Relaxed surfaces of Ag4Br (Cmcm)

Miller indices refer to the conventional cell with roughly a = 4.1 Å, b = 24.8 Å, c = 4.1 Å. A slab's termination, or an adsorbate's site, needn't be the most stable one. Unless it was free, the lattice is the bulk crystal's, which may come from another functional.

A (010) slab (8 Ag and 2 Br atoms), relaxed in r2SCAN+rVV10:
10
Lattice="4.0978 0 0 0 4.0387 0 0 0 24.3557" pbc="T T F"
Br 1.024 0 7.184
Ag 3.073 0 9.097
Ag 1.024 2.019 9.111
Ag 1.024 0 11.137
Ag 3.073 2.019 11.157
Ag 3.073 0 13.218
Ag 1.024 2.019 13.199
Ag 3.073 2.019 15.244
Ag 1.024 0 15.259
Br 3.073 0 17.172
